Relaxed surfaces of Cu3SbS4 (I-42m)

Miller indices refer to the conventional cell with roughly a = 5.4 Å, c = 10.8 Å. A slab's termination, or an adsorbate's site, needn't be the most stable one. Unless it was free, the lattice is the bulk crystal's, which may come from another functional.

A (112) slab with CO added as an adsorbate (1 C, 9 Cu, 1 O, 12 S and 3 Sb atoms), relaxed in RPBE with the first 12 atoms held:
26
Lattice="6.7251 0 0 0 7.7803 0 0 0 21.4649" pbc="T T F"
S 0.053 0 5.968
S 3.304 2.013 5.977
S 3.304 5.767 5.977
S 0.011 3.89 6.102
Sb 4.448 0 6.729
Cu 1.046 1.98 6.669
Cu 4.578 3.89 6.671
Cu 1.046 5.8 6.669
S 1.042 1.842 9.063
S 4.591 3.89 9.07
S 1.042 5.938 9.063
S 4.473 0 9.237
Cu 5.611 1.956 9.907
Sb 2.24 3.892 9.946
Cu 5.61 5.83 9.898
Cu 2.183 7.778 9.872
S 5.532 1.923 12.28
S 5.487 5.81 12.267
S 2.198 7.654 12.251
Cu 3.274 1.835 12.55
Cu 6.674 3.887 12.541
S 2.219 3.84 12.561
Cu 3.337 5.82 13.305
Sb 6.682 7.736 13.373
C 3.345 5.846 15.159
O 3.356 5.817 16.309

A (112) slab with CO added as an adsorbate (1 C, 9 Cu, 1 O, 12 S and 3 Sb atoms), relaxed in RPBE with the first 12 atoms held:
26
Lattice="6.7251 0 0 0 7.7803 0 0 0 21.4649" pbc="T T F"
Sb 6.68 0 5.556
Cu 3.317 1.932 6.349
S 2.227 3.89 6.308
Cu 3.317 5.849 6.349
Cu 6.71 3.89 6.378
S 2.203 0 6.687
S 5.551 1.955 6.689
S 5.551 5.826 6.689
Cu 2.224 0 9.063
Cu 5.587 1.945 9.063
Sb 2.224 3.89 9.063
Cu 5.587 5.835 9.063
S 4.462 0 9.749
S 4.543 3.89 9.812
S 1.037 1.841 9.915
S 1.037 5.939 9.915
Sb 4.396 0 12.27
Cu 0.996 1.997 12.308
Cu 0.996 5.782 12.307
S 6.677 3.89 12.908
S 6.718 -0.001 13.01
S 3.218 1.939 13.092
S 3.22 5.839 13.088
Cu 4.597 3.888 13.727
C 4.235 3.892 15.582
O 4.107 3.898 16.72

A (112) slab with CO added as an adsorbate (1 C, 9 Cu, 1 O, 12 S and 3 Sb atoms), relaxed in RPBE with the first 12 atoms held:
26
Lattice="6.7251 0 0 0 7.7803 0 0 0 21.4649" pbc="T T F"
Sb 6.68 0 5.556
Cu 3.317 1.932 6.349
S 2.227 3.89 6.308
Cu 3.317 5.849 6.349
Cu 6.71 3.89 6.378
S 2.203 0 6.687
S 5.551 1.955 6.689
S 5.551 5.826 6.689
Cu 2.224 0 9.063
Cu 5.587 1.945 9.063
Sb 2.224 3.89 9.063
Cu 5.587 5.835 9.063
S 4.476 0 9.728
S 1.021 1.837 9.906
S 4.602 3.89 9.89
S 1.021 5.943 9.907
Cu 1.457 1.422 12.085
Cu 3.876 3.89 12.064
Cu 1.456 6.361 12.086
Sb 4.54 0.001 12.225
S 3.39 1.981 13.148
S 3.391 5.8 13.147
S 0.085 0.002 13.172
S 0.281 3.627 16.558
C 0.423 5.154 16.91
O 0.529 6.291 17.173

A (102) slab (15 Cu, 20 S and 5 Sb atoms), relaxed in r2SCAN:
40
Lattice="5.3728 0 0 0 15.1892 0 0 0 22.0663" pbc="T T F"
Sb 0.255 3.793 7.005
S 4.022 1.971 7.214
S 4.014 5.611 7.195
S 4.102 9.445 7.218
S 4.192 13.356 7.223
Cu 5.054 0.084 7.715
Cu 4.987 11.43 7.745
Cu 5.018 7.477 7.782
S 1.494 0.028 9.026
Cu 2.838 13.332 8.983
Cu 2.757 1.993 9.097
Cu 2.777 5.559 9.089
Sb 2.684 9.471 9.147
S 1.334 11.562 9.13
S 1.37 3.784 9.246
S 1.37 7.393 9.152
S 4.139 5.668 10.947
S 3.954 1.972 11.048
Cu 0.013 3.76 11.045
Cu 0.047 7.587 11.033
Cu 0.013 11.414 11.021
S 3.954 13.202 11.018
Sb 0.051 15.182 11.033
S 4.139 9.506 11.119
S 1.37 11.39 12.82
S 1.334 3.613 12.937
Sb 2.684 5.704 12.92
S 1.37 7.782 12.915
Cu 2.777 9.616 12.978
Cu 2.757 13.182 12.969
S 1.494 15.146 13.041
Cu 2.838 1.842 13.083
Cu 4.987 3.745 14.322
Cu 5.018 7.698 14.284
Cu 5.054 15.091 14.352
S 4.192 1.819 14.843
S 4.102 5.729 14.848
S 4.014 9.563 14.871
S 4.022 13.204 14.852
Sb 0.255 11.382 15.061
